Relaxed point defects in MgHg4Te5 (I-4m2)

Each is one defect in a periodic cell, named by the atoms that it adds and removes. Nearby atoms may have rearranged, and its site needn't be the most stable one. Unless it was free, the lattice is the bulk crystal's, which may come from another functional.

Mg in place of one Te atom (Hg20Mg6Te24, charge -3, atomic moments summing to 0.6 μB), relaxed in r2SCAN+rVV10:
50
Lattice="9.2234 4.6117 0 4.6117 -9.2234 0 2.3058 2.3058 -16.2004" pbc="T T T"
Mg 16.066 -2.227 -16.19
Te 6.898 0.018 -14.708
Te 11.501 -0.019 -14.662
Te 11.443 4.651 -14.709
Te 6.891 -4.575 -14.603
Te 11.499 -4.565 -14.648
Hg 4.557 0.013 -13.054
Hg 9.183 -0.061 -12.973
Hg 9.189 4.553 -12.96
Hg 9.24 -4.624 -12.875
Hg 13.764 -0.007 -12.908
Te 4.595 -2.251 -11.405
Te 4.515 2.257 -11.363
Te 8.988 -2.303 -11.29
Te 13.912 -2.306 -11.255
Te 9.225 2.27 -11.342
Hg 11.391 -2.289 -9.874
Hg 6.849 2.298 -9.753
Hg 11.562 2.215 -9.637
Hg 6.782 -2.966 -9.247
Mg 4.999 -5.044 -9.031
Hg 7.53 -6.164 -8.881
Te 2.342 0.053 -8.253
Te 6.898 -0.09 -8.202
Te 11.544 -4.584 -8.13
Te 11.635 -0.103 -8.007
Hg 9.043 -4.744 -6.742
Hg 6.264 -4.347 -6.507
Hg 4.569 -0.096 -6.5
Hg 9.335 4.733 -6.529
Hg 9.02 0.001 -6.391
Te 4.586 -6.694 -5.036
Te 4.496 -2.435 -4.913
Te 9.255 -2.358 -4.868
Te 9.241 2.379 -4.87
Te 4.637 2.234 -4.83
Hg 6.818 -6.937 -3.377
Hg 6.83 -2.273 -3.374
Hg 11.616 -2.262 -3.307
Hg 2.327 -2.197 -3.179
Hg 6.933 2.265 -3.227
Te 6.894 -4.609 -1.63
Te 11.51 -4.589 -1.597
Te 6.91 -0.051 -1.546
Te 11.514 0.029 -1.548
Te 2.247 0.102 -1.51
Mg 9.188 -4.594 -0.069
Mg 4.616 -4.621 -0.029
Mg 4.592 0.044 -0.016
Mg 9.216 -0.009 0

Hg in place of one Te atom (Hg21Mg5Te24, charge +2), relaxed in r2SCAN+rVV10:
50
Lattice="9.2234 4.6117 0 4.6117 -9.2234 0 2.3058 2.3058 -16.2004" pbc="T T T"
Mg 11.539 2.303 -16.197
Te 6.912 -4.617 -14.697
Te 11.548 -4.598 -14.666
Te 11.517 4.617 -14.657
Te 6.918 0.011 -14.643
Te 11.514 -0.001 -14.646
Hg 9.212 -4.584 -13.112
Hg 4.6 0.006 -13.053
Hg 13.852 -0.027 -13.092
Hg 9.216 -0.027 -13.014
Hg 9.223 4.591 -13.026
Te 9.252 -2.354 -11.376
Te 4.537 -2.332 -11.428
Te 13.784 -2.288 -11.394
Te 4.651 2.347 -11.425
Te 9.211 2.294 -11.389
Hg 6.929 -7.255 -10.025
Hg 6.873 -1.972 -10.033
Hg 6.92 2.236 -9.773
Hg 11.488 2.395 -9.764
Hg 11.528 -2.287 -9.71
Hg 6.67 -4.609 -8.308
Te 11.513 -4.642 -8.169
Te 11.535 0.05 -8.166
Te 2.287 0.029 -8.055
Te 6.948 -0.02 -8.075
Hg 4.63 -0.024 -6.503
Hg 9.282 0.039 -6.466
Hg 9.158 4.555 -6.481
Hg 4.26 -4.592 -6.198
Hg 9.668 -4.653 -6.115
Te 4.639 -6.967 -4.853
Te 4.644 -2.259 -4.795
Te 9.183 -2.262 -4.84
Te 4.57 2.224 -4.793
Te 9.212 2.303 -4.818
Hg 2.286 -2.325 -3.177
Hg 11.522 -2.294 -3.227
Hg 6.906 2.3 -3.167
Hg 6.872 -6.904 -3.124
Hg 6.927 -2.334 -3.113
Te 11.542 -4.595 -1.59
Te 2.332 -0.018 -1.561
Te 6.935 0 -1.55
Te 11.528 -0.015 -1.567
Te 6.928 -4.623 -1.516
Mg 4.597 -4.589 -0.005
Mg 9.262 -4.596 -0.011
Mg 4.631 0.007 -0.002
Mg 9.237 4.596 -0.04

Hg in place of one Te atom (Hg21Mg5Te24, charge -2), relaxed in r2SCAN+rVV10:
50
Lattice="9.2234 4.6117 0 4.6117 -9.2234 0 2.3058 2.3058 -16.2004" pbc="T T T"
Mg 11.509 2.273 -16.162
Mg 6.891 2.372 -16.193
Te 11.457 -4.533 -14.656
Te 6.973 0.009 -14.74
Te 11.411 4.648 -14.715
Te 6.909 -4.57 -14.623
Te 11.469 -0.027 -14.597
Hg 4.585 -0.158 -13.226
Hg 9.145 4.669 -12.974
Hg 9.201 -4.452 -12.86
Hg 9.165 -0.091 -12.871
Hg 13.8 0.087 -12.948
Te 4.729 2.207 -11.586
Te 4.677 -2.228 -11.372
Te 9.103 2.343 -11.372
Te 13.754 -2.268 -11.304
Te 8.919 -2.278 -11.134
Hg 2.399 1.905 -10.044
Hg 11.473 2.184 -9.869
Hg 11.314 -2.083 -9.684
Hg 6.821 2.294 -9.577
Hg 7.803 -4.657 -9.208
Hg 5.461 -3.03 -8.496
Te 6.914 -0.168 -8.264
Te 11.392 -4.532 -8.076
Te 2.326 -0.055 -8.084
Te 11.746 0.079 -7.974
Hg 9.233 0.111 -6.732
Hg 9.161 4.674 -6.483
Hg 9.073 -4.645 -6.388
Hg 4.771 -0.017 -6.446
Hg 6.295 -4.63 -6.232
Te 4.588 -6.747 -5.005
Te 4.522 -2.39 -4.893
Te 9.208 -2.159 -4.897
Te 9.221 2.325 -4.882
Te 4.642 2.232 -4.745
Hg 6.795 -6.974 -3.284
Hg 6.834 -2.205 -3.337
Hg 11.536 -2.206 -3.318
Hg 2.302 -2.264 -3.203
Hg 6.977 2.291 -3.179
Te 6.922 -4.587 -1.665
Te 11.515 -4.534 -1.62
Te 2.26 0.027 -1.518
Te 6.906 -0.006 -1.512
Te 11.505 0.028 -1.517
Mg 4.65 -4.618 -0.063
Mg 9.2 -4.565 -0.07
Mg 13.771 -4.54 -0.006

Hg in place of one Te atom (Hg21Mg5Te24, charge -4), loosely relaxed in r2SCAN+rVV10:
50
Lattice="9.2234 4.6117 0 4.6117 -9.2234 0 2.3058 2.3058 -16.2004" pbc="T T T"
Mg 11.46 -2.326 -16.191
Mg 16.1 -2.255 -16.18
Te 11.311 -4.657 -14.666
Te 6.968 -0.017 -14.702
Te 11.635 0.005 -14.675
Te 11.456 4.606 -14.737
Te 6.892 -4.603 -14.573
Hg 9.057 4.55 -13.15
Hg 4.57 -0.133 -13.123
Hg 9.322 -0.12 -13.047
Hg 13.836 -0.07 -12.75
Hg 9.116 -4.625 -12.696
Te 9.298 2.265 -11.455
Te 13.814 -2.518 -11.39
Te 4.733 -2.258 -11.351
Te 4.628 2.126 -11.388
Te 9.098 -2.225 -11.255
Hg 6.988 2.584 -9.877
Hg 11.609 2.058 -9.8
Hg 11.503 -2.28 -9.724
Hg 6.658 -4.569 -9.519
Hg 6.993 -7.183 -9.355
Hg 6.96 -2.017 -8.784
Te 11.383 -4.559 -8.026
Te 2.369 -0.298 -7.961
Te 11.787 -0.062 -7.988
Te 6.994 0.53 -7.81
Hg 8.437 -4.338 -7.177
Hg 5.577 -4.864 -6.765
Hg 9.127 4.672 -6.525
Hg 9.469 -0.068 -6.407
Hg 4.63 0.11 -6.169
Te 4.586 -2.408 -4.931
Te 4.56 2.609 -4.925
Te 4.515 -6.917 -4.774
Te 9.238 -2.406 -4.827
Te 9.233 2.327 -4.789
Hg 6.909 -6.929 -3.332
Hg 6.877 -2.225 -3.344
Hg 6.812 2.247 -3.327
Hg 2.369 -2.194 -3.246
Hg 11.47 -2.373 -3.131
Te 6.893 -4.581 -1.593
Te 11.545 0.049 -1.551
Te 11.479 -4.708 -1.478
Te 6.885 -0.006 -1.537
Te 2.266 0.061 -1.52
Mg 9.233 -0.013 -0.052
Mg 4.624 -4.65 -0.009
Mg 4.577 -0.021 -0.021

Hg in place of one Te atom (Hg21Mg5Te24, charge -1, atomic moments summing to 0.6 μB), relaxed in r2SCAN+rVV10:
50
Lattice="9.2234 4.6117 0 4.6117 -9.2234 0 2.3058 2.3058 -16.2004" pbc="T T T"
Mg 11.501 2.277 -16.168
Mg 6.871 2.358 -16.196
Te 11.503 -4.549 -14.652
Te 7.016 -0.004 -14.725
Te 11.492 4.617 -14.662
Te 6.937 -4.598 -14.63
Te 11.493 -0.027 -14.601
Hg 4.699 -0.09 -13.162
Hg 13.853 -0.014 -12.99
Hg 9.205 4.621 -12.973
Hg 9.249 -4.42 -12.903
Hg 9.226 -0.133 -12.854
Te 4.706 2.243 -11.551
Te 4.535 -2.302 -11.395
Te 9.107 2.301 -11.358
Te 13.717 -2.302 -11.303
Te 8.918 -2.307 -11.121
Hg 2.337 1.812 -10.103
Hg 11.399 2.136 -9.75
Hg 11.29 -2.18 -9.625
Hg 6.826 2.367 -9.608
Hg 8.047 -4.927 -8.982
Hg 5.953 -2.808 -8.955
Te 6.932 -0.079 -8.193
Te 2.362 -0.076 -8.081
Te 11.421 -4.554 -7.986
Te 11.792 0.014 -7.959
Hg 5.808 -4.412 -6.671
Hg 9.306 0.079 -6.675
Hg 9.221 4.73 -6.489
Hg 4.763 -0.037 -6.412
Hg 8.98 -4.622 -6.234
Te 4.636 -6.664 -5.066
Te 9.114 -2.172 -4.86
Te 9.192 2.356 -4.909
Te 4.509 -2.361 -4.841
Te 4.535 2.24 -4.748
Hg 11.55 -2.201 -3.397
Hg 6.716 -6.921 -3.223
Hg 2.224 -2.262 -3.199
Hg 6.758 -2.199 -3.2
Hg 6.929 2.362 -3.234
Te 6.902 -4.578 -1.597
Te 11.518 -4.5 -1.644
Te 11.483 0.01 -1.561
Te 2.241 0.037 -1.531
Te 6.891 0.076 -1.523
Mg 9.22 -4.571 -0.059
Mg 4.593 -4.63 -0.045
Mg 13.764 -4.588 -0.001

Hg in place of one Te atom (Hg21Mg5Te24, charge -3, atomic moments summing to 0.6 μB), loosely relaxed in r2SCAN+rVV10:
50
Lattice="9.2234 4.6117 0 4.6117 -9.2234 0 2.3058 2.3058 -16.2004" pbc="T T T"
Mg 16.087 -2.237 -16.174
Mg 11.557 2.262 -16.194
Te 7.023 -0.027 -14.758
Te 11.437 4.616 -14.736
Te 6.907 -4.59 -14.551
Te 11.414 -4.601 -14.638
Te 11.613 -0.026 -14.609
Hg 4.629 -0.178 -13.259
Hg 9.29 -0.136 -12.978
Hg 9.128 4.578 -13.029
Hg 9.186 -4.577 -12.737
Hg 13.859 -0.09 -12.744
Te 4.731 2.096 -11.544
Te 4.677 -2.237 -11.395
Te 9.248 2.26 -11.393
Te 13.857 -2.482 -11.263
Te 9.047 -2.243 -11.193
Hg 11.586 2.087 -9.796
Hg 6.923 2.598 -9.81
Hg 11.461 -2.29 -9.725
Hg 7.208 -7.236 -9.509
Hg 6.967 -4.599 -9.483
Hg 6.542 -2.029 -8.855
Te 11.193 -4.534 -7.992
Te 2.282 -0.266 -7.981
Te 11.853 -0.055 -8.006
Te 6.945 0.488 -7.836
Hg 8.317 -4.757 -6.81
Hg 5.5 -4.486 -6.801
Hg 9.473 -0.023 -6.496
Hg 8.993 4.715 -6.548
Hg 4.551 0.071 -6.232
Te 4.581 -6.802 -4.925
Te 9.231 -2.388 -4.947
Te 9.242 2.353 -4.854
Te 4.574 -2.364 -4.828
Te 4.613 2.448 -4.768
Hg 6.845 -6.964 -3.302
Hg 11.521 -2.333 -3.312
Hg 6.946 -2.225 -3.342
Hg 2.297 -2.23 -3.191
Hg 6.945 2.225 -3.227
Te 6.919 -4.596 -1.626
Te 11.511 -4.618 -1.564
Te 11.53 -0.005 -1.568
Te 2.264 0.042 -1.498
Te 6.922 -0.042 -1.502
Mg 4.637 -4.671 -0.049
Mg 9.196 -4.609 -0.025
Mg 4.593 0.027 -0.002

One Hg vacancy (Hg39Mg10Te50, charge -2), relaxed in r2SCAN+rVV10:
99
Lattice="13.835 -4.6117 0 -4.6117 -13.835 0 2.3058 2.3058 -16.2004" pbc="T T T"
Mg 11.538 -11.557 -16.174
Mg -2.295 -11.519 -16.159
Mg 2.305 -11.522 -16.196
Mg 6.931 -11.548 -16.197
Mg 2.292 -6.918 -16.19
Mg 11.549 -6.909 -16.187
Mg 2.307 -2.266 -16.168
Mg 6.908 -2.28 -16.192
Mg 11.543 -2.299 -16.193
Te 6.918 -9.223 -14.665
Te 11.541 -9.223 -14.652
Te 2.297 -4.602 -14.653
Te 6.918 -4.609 -14.668
Te 6.957 -13.843 -14.623
Te 11.524 -13.833 -14.605
Te 2.264 -9.223 -14.63
Te 11.569 -4.602 -14.632
Te 2.308 0.017 -14.608
Te 6.874 0.019 -14.627
Hg 4.609 -13.839 -13.024
Hg 9.228 -9.269 -12.987
Hg 4.599 -9.225 -13.011
Hg 4.608 -4.575 -12.985
Hg 9.234 -4.619 -13.011
Hg 9.218 -14.004 -12.865
Hg 0.005 -9.401 -12.882
Hg 0.001 -4.619 -12.934
Hg 13.827 -4.441 -12.876
Hg 4.615 0.169 -12.869
Te 9.238 -11.559 -11.357
Te 4.593 -11.532 -11.374
Te -0.046 -6.954 -11.365
Te 4.604 -6.912 -11.376
Te 9.23 -6.931 -11.376
Te 13.877 -6.892 -11.367
Te 4.6 -2.278 -11.366
Te 9.241 -2.309 -11.373
Te 9.534 -16.147 -11.133
Te -0.31 -11.528 -11.136
Hg 2.172 -11.505 -9.896
Hg 11.662 -2.328 -9.896
Hg 6.919 -11.565 -9.735
Hg 2.261 -6.912 -9.749
Hg 6.917 -6.917 -9.739
Hg 11.57 -6.919 -9.749
Hg 6.914 -2.264 -9.737
Hg 11.516 -11.663 -9.588
Hg 2.32 -2.159 -9.6
Te -2.312 -9.528 -8.334
Te 2.321 0.315 -8.34
Te 6.944 -13.878 -8.122
Te 2.285 -13.79 -8.121
Te 2.28 -9.231 -8.123
Te 6.907 -9.23 -8.102
Te 11.528 -9.243 -8.109
Te 2.308 -4.583 -8.117
Te 6.928 -4.602 -8.108
Te 11.56 -4.602 -8.122
Hg -0.155 -13.862 -6.602
Hg 9.379 -13.829 -6.603
Hg -0.167 -9.208 -6.61
Hg 14.011 -4.645 -6.62
Hg 4.613 -13.839 -6.539
Hg 4.567 -9.234 -6.488
Hg 9.221 -9.242 -6.465
Hg 0.003 -4.62 -6.465
Hg 4.612 -4.611 -6.472
Hg 9.266 -4.616 -6.494
Te 9.231 -16.153 -4.91
Te 9.224 -11.572 -4.865
Te -0.013 -11.532 -4.906
Te -0.022 -6.951 -4.867
Te 0.01 -2.278 -4.874
Te 4.601 -2.278 -4.866
Te 4.602 -11.542 -4.84
Te 4.6 -6.921 -4.83
Te 9.22 -6.921 -4.833
Te 9.226 -2.301 -4.847
Hg 6.964 -16.155 -3.253
Hg -2.311 -11.539 -3.274
Hg 6.917 -11.557 -3.221
Hg 2.25 -11.542 -3.249
Hg 11.517 -11.546 -3.208
Hg 2.268 -6.923 -3.21
Hg 6.911 -6.916 -3.198
Hg 11.55 -6.911 -3.214
Hg 2.301 -2.294 -3.213
Hg 6.912 -2.299 -3.231
Te 6.93 -13.858 -1.554
Te -2.308 -13.824 -1.557
Te -2.311 -9.248 -1.561
Te 2.295 -9.242 -1.556
Te 6.935 -9.237 -1.555
Te 11.542 -9.226 -1.562
Te 2.297 -4.611 -1.559
Te 11.545 -4.608 -1.551
Te 2.311 -13.837 -1.548
Te 6.916 -4.598 -1.544
Mg 4.613 -9.224 -0.018
